Relaxed structures: Na2AlH5

Biaxial strain was applied to Na2AlH5 in the (110) plane. Positive strain is tensile. Indices refer to the conventional cell of the ordered crystal (P4/mmm). The atoms and the rest of the lattice relaxed, so that the only stress is the imposed one.

Na2AlH5 (P4/mmm), unstable to distortion according to a learned potential, relaxed in r2SCAN (VASP):
{"group": "P4/mmm", "cell": {"a": 5.316, "c": 3.376}, "sites": [["Al", "1a", 0, 0, 0], ["H", "1b", 0, 0, 0.5], ["H", "4j", 0.2298, 0.2298, 0], ["Na", "2e", 0, 0.5, 0.5]]}

Na2AlH5 (P4/mmm), unstable to distortion according to a learned potential, relaxed in LDA (GPAW):
{"group": "P4/mmm", "cell": {"a": 5.196, "c": 3.355}, "sites": [["Al", "1a", 0, 0, 0], ["H", "1b", 0, 0, 0.5], ["H", "4j", 0.2361, 0.2361, 0], ["Na", "2e", 0, 0.5, 0.5]]}

Na2AlH5 (P4/mmm), unstable to distortion according to a learned potential, relaxed in r2SCAN+rVV10 (VASP):
{"group": "P4/mmm", "cell": {"a": 5.289, "c": 3.374}, "sites": [["Al", "1a", 0, 0, 0], ["H", "1b", 0, 0, 0.5], ["H", "4j", 0.2311, 0.2311, 0], ["Na", "2e", 0, 0.5, 0.5]]}

Na2AlH5 (P4/mmm), unstable to distortion according to a learned potential, relaxed in AM05 (SIESTA):
{"group": "P4/mmm", "cell": {"a": 5.373, "c": 3.451}, "sites": [["Al", "1a", 0, 0, 0], ["H", "1b", 0, 0, 0.5], ["H", "4j", 0.2312, 0.2312, 0], ["Na", "2e", 0, 0.5, 0.5]]}

Na2AlH5 (P4/mmm), +1.2% biaxial strain in the (110) plane, relaxed in HSE06 (VASP):
{"group": "Cmmm", "cell": {"a": 7.479, "b": 7.659, "c": 3.435}, "sites": [["Al", "2a", 0, 0, 0], ["H", "2d", 0, 0, 0.5], ["H", "4g", 0.231, 0, 0], ["H", "4i", 0, 0.2267, 0], ["Na", "4f", 0.25, 0.25, 0.5]]}

Na2AlH5 (P4/mmm), +1.2% biaxial strain in the (110) plane, relaxed in PBEsol (VASP):
{"group": "Cmmm", "cell": {"a": 7.428, "b": 7.61, "c": 3.441}, "sites": [["Al", "2a", 0, 0, 0], ["H", "2d", 0, 0, 0.5], ["H", "4g", 0.2341, 0, 0], ["H", "4i", 0, 0.2296, 0], ["Na", "4f", 0.25, 0.25, 0.5]]}

Na2AlH5 (P4/mmm), +1.2% biaxial strain in the (110) plane, relaxed in r2SCAN (VASP):
{"group": "Cmmm", "cell": {"a": 7.431, "b": 7.608, "c": 3.417}, "sites": [["Al", "2a", 0, 0, 0], ["H", "2d", 0, 0, 0.5], ["H", "4g", 0.2319, 0, 0], ["H", "4i", 0, 0.2274, 0], ["Na", "4f", 0.25, 0.25, 0.5]]}

Na2AlH5 (P4/mmm), +1.2% biaxial strain in the (110) plane, relaxed in LDA (GPAW):
{"group": "Cmmm", "cell": {"a": 7.253, "b": 7.436, "c": 3.395}, "sites": [["Al", "2a", 0, 0, 0], ["H", "2d", 0, 0, 0.5], ["H", "4g", 0.2385, 0, 0], ["H", "4i", 0, 0.2337, 0], ["Na", "4f", 0.25, 0.25, 0.5]]}

Na2AlH5 (P4/mmm), +1.2% biaxial strain in the (110) plane, relaxed in r2SCAN+rVV10 (VASP):
{"group": "Cmmm", "cell": {"a": 7.384, "b": 7.569, "c": 3.415}, "sites": [["Al", "2a", 0, 0, 0], ["H", "2d", 0, 0, 0.5], ["H", "4g", 0.2335, 0, 0], ["H", "4i", 0, 0.2287, 0], ["Na", "4f", 0.25, 0.25, 0.5]]}

Na2AlH5 (P4/mmm), +1.2% biaxial strain in the (110) plane, relaxed in AM05 (SIESTA):
{"group": "Cmmm", "cell": {"a": 7.506, "b": 7.688, "c": 3.493}, "sites": [["Al", "2a", 0, 0, 0], ["H", "2d", 0, 0, 0.5], ["H", "4g", 0.2334, 0, 0], ["H", "4i", 0, 0.229, 0], ["Na", "4f", 0.25, 0.25, 0.5]]}

Na2AlH5 (P4/mmm), +2.4% biaxial strain in the (110) plane, relaxed in HSE06 (VASP):
{"group": "Cmmm", "cell": {"a": 7.393, "b": 7.75, "c": 3.476}, "sites": [["Al", "2a", 0, 0, 0], ["H", "2d", 0, 0, 0.5], ["H", "4g", 0.233, 0, 0], ["H", "4i", 0, 0.2245, 0], ["Na", "4f", 0.25, 0.25, 0.5]]}

Na2AlH5 (P4/mmm), +2.4% biaxial strain in the (110) plane, relaxed in PBEsol (VASP):
{"group": "Cmmm", "cell": {"a": 7.339, "b": 7.7, "c": 3.482}, "sites": [["Al", "2a", 0, 0, 0], ["H", "2d", 0, 0, 0.5], ["H", "4g", 0.2363, 0, 0], ["H", "4i", 0, 0.2275, 0], ["Na", "4f", 0.25, 0.25, 0.5]]}

Na2AlH5 (P4/mmm), +2.4% biaxial strain in the (110) plane, relaxed in r2SCAN (VASP):
{"group": "Cmmm", "cell": {"a": 7.348, "b": 7.698, "c": 3.457}, "sites": [["Al", "2a", 0, 0, 0], ["H", "2d", 0, 0, 0.5], ["H", "4g", 0.234, 0, 0], ["H", "4i", 0, 0.2252, 0], ["Na", "4f", 0.25, 0.25, 0.5]]}

Na2AlH5 (P4/mmm), +2.4% biaxial strain in the (110) plane, relaxed in LDA (GPAW):
{"group": "Cmmm", "cell": {"a": 7.159, "b": 7.525, "c": 3.435}, "sites": [["Al", "2a", 0, 0, 0], ["H", "2d", 0, 0, 0.5], ["H", "4g", 0.241, 0, 0], ["H", "4i", 0, 0.2314, 0], ["Na", "4f", 0.25, 0.25, 0.5]]}

Na2AlH5 (P4/mmm), +2.4% biaxial strain in the (110) plane, relaxed in r2SCAN+rVV10 (VASP):
{"group": "Cmmm", "cell": {"a": 7.287, "b": 7.659, "c": 3.455}, "sites": [["Al", "2a", 0, 0, 0], ["H", "2d", 0, 0, 0.5], ["H", "4g", 0.236, 0, 0], ["H", "4i", 0, 0.2264, 0], ["Na", "4f", 0.25, 0.25, 0.5]]}

Na2AlH5 (P4/mmm), +2.4% biaxial strain in the (110) plane, relaxed in AM05 (SIESTA):
{"group": "Cmmm", "cell": {"a": 7.416, "b": 7.78, "c": 3.534}, "sites": [["Al", "2a", 0, 0, 0], ["H", "2d", 0, 0, 0.5], ["H", "4g", 0.2356, 0, 0], ["H", "4i", 0, 0.2269, 0], ["Na", "4f", 0.25, 0.25, 0.5]]}

Na2AlH5 (P4/mmm), +3.6% biaxial strain in the (110) plane, relaxed in HSE06 (VASP):
{"group": "Cmmm", "cell": {"a": 7.311, "b": 7.841, "c": 3.517}, "sites": [["Al", "2a", 0, 0, 0], ["H", "2d", 0, 0, 0.5], ["H", "4g", 0.2349, 0, 0], ["H", "4i", 0, 0.2224, 0], ["Na", "4f", 0.25, 0.25, 0.5]]}

Na2AlH5 (P4/mmm), +3.6% biaxial strain in the (110) plane, relaxed in PBEsol (VASP):
{"group": "Cmmm", "cell": {"a": 7.252, "b": 7.79, "c": 3.523}, "sites": [["Al", "2a", 0, 0, 0], ["H", "2d", 0, 0, 0.5], ["H", "4g", 0.2384, 0, 0], ["H", "4i", 0, 0.2254, 0], ["Na", "4f", 0.25, 0.25, 0.5]]}

Na2AlH5 (P4/mmm), +3.6% biaxial strain in the (110) plane, relaxed in r2SCAN (VASP):
{"group": "Cmmm", "cell": {"a": 7.267, "b": 7.788, "c": 3.498}, "sites": [["Al", "2a", 0, 0, 0], ["H", "2d", 0, 0, 0.5], ["H", "4g", 0.2361, 0, 0], ["H", "4i", 0, 0.223, 0], ["Na", "4f", 0.25, 0.25, 0.5]]}

Na2AlH5 (P4/mmm), +3.6% biaxial strain in the (110) plane, relaxed in LDA (GPAW):
{"group": "Cmmm", "cell": {"a": 7.069, "b": 7.613, "c": 3.475}, "sites": [["Al", "2a", 0, 0, 0], ["H", "2d", 0, 0, 0.5], ["H", "4g", 0.2434, 0, 0], ["H", "4i", 0, 0.2292, 0], ["Na", "4f", 0.25, 0.25, 0.5]]}

Na2AlH5 (P4/mmm), +3.6% biaxial strain in the (110) plane, relaxed in r2SCAN+rVV10 (VASP):
{"group": "Cmmm", "cell": {"a": 7.201, "b": 7.749, "c": 3.495}, "sites": [["Al", "2a", 0, 0, 0], ["H", "2d", 0, 0, 0.5], ["H", "4g", 0.2383, 0, 0], ["H", "4i", 0, 0.2241, 0], ["Na", "4f", 0.25, 0.25, 0.5]]}

Na2AlH5 (P4/mmm), +3.6% biaxial strain in the (110) plane, relaxed in AM05 (SIESTA):
{"group": "Cmmm", "cell": {"a": 7.332, "b": 7.871, "c": 3.576}, "sites": [["Al", "2a", 0, 0, 0], ["H", "2d", 0, 0, 0.5], ["H", "4g", 0.2376, 0, 0], ["H", "4i", 0, 0.2248, 0], ["Na", "4f", 0.25, 0.25, 0.5]]}

Na2AlH5 (P4/mmm), +3.6% biaxial strain in the (110) plane, other dimensions held, relaxed in HSE06 (VASP):
{"group": "Cmmm", "cell": {"a": 7.569, "b": 7.841, "c": 3.517}, "sites": [["Al", "2a", 0, 0, 0], ["H", "2d", 0, 0, 0.5], ["H", "4g", 0.2285, 0, 0], ["H", "4i", 0, 0.2225, 0], ["Na", "4f", 0.25, 0.25, 0.5]]}

Na2AlH5 (P4/mmm), +3.6% biaxial strain in the (110) plane, other dimensions held, relaxed in PBEsol (VASP):
{"group": "Cmmm", "cell": {"a": 7.519, "b": 7.79, "c": 3.523}, "sites": [["Al", "2a", 0, 0, 0], ["H", "2d", 0, 0, 0.5], ["H", "4g", 0.2315, 0, 0], ["H", "4i", 0, 0.2254, 0], ["Na", "4f", 0.25, 0.25, 0.5]]}

Na2AlH5 (P4/mmm), +3.6% biaxial strain in the (110) plane, other dimensions held, relaxed in r2SCAN (VASP):
{"group": "Cmmm", "cell": {"a": 7.518, "b": 7.788, "c": 3.498}, "sites": [["Al", "2a", 0, 0, 0], ["H", "2d", 0, 0, 0.5], ["H", "4g", 0.2296, 0, 0], ["H", "4i", 0, 0.2232, 0], ["Na", "4f", 0.25, 0.25, 0.5]]}

Na2AlH5 (P4/mmm), +3.6% biaxial strain in the (110) plane, other dimensions held, relaxed in LDA (GPAW):
{"group": "Cmmm", "cell": {"a": 7.348, "b": 7.613, "c": 3.475}, "sites": [["Al", "2a", 0, 0, 0], ["H", "2d", 0, 0, 0.5], ["H", "4g", 0.2358, 0, 0], ["H", "4i", 0, 0.2294, 0], ["Na", "4f", 0.25, 0.25, 0.5]]}

Na2AlH5 (P4/mmm), +3.6% biaxial strain in the (110) plane, other dimensions held, relaxed in r2SCAN+rVV10 (VASP):
{"group": "Cmmm", "cell": {"a": 7.479, "b": 7.749, "c": 3.495}, "sites": [["Al", "2a", 0, 0, 0], ["H", "2d", 0, 0, 0.5], ["H", "4g", 0.2309, 0, 0], ["H", "4i", 0, 0.2245, 0], ["Na", "4f", 0.25, 0.25, 0.5]]}

Na2AlH5 (P4/mmm), +3.6% biaxial strain in the (110) plane, other dimensions held, relaxed in AM05 (SIESTA):
{"group": "Cmmm", "cell": {"a": 7.597, "b": 7.871, "c": 3.576}, "sites": [["Al", "2a", 0, 0, 0], ["H", "2d", 0, 0, 0.5], ["H", "4g", 0.2309, 0, 0], ["H", "4i", 0, 0.2249, 0], ["Na", "4f", 0.25, 0.25, 0.5]]}
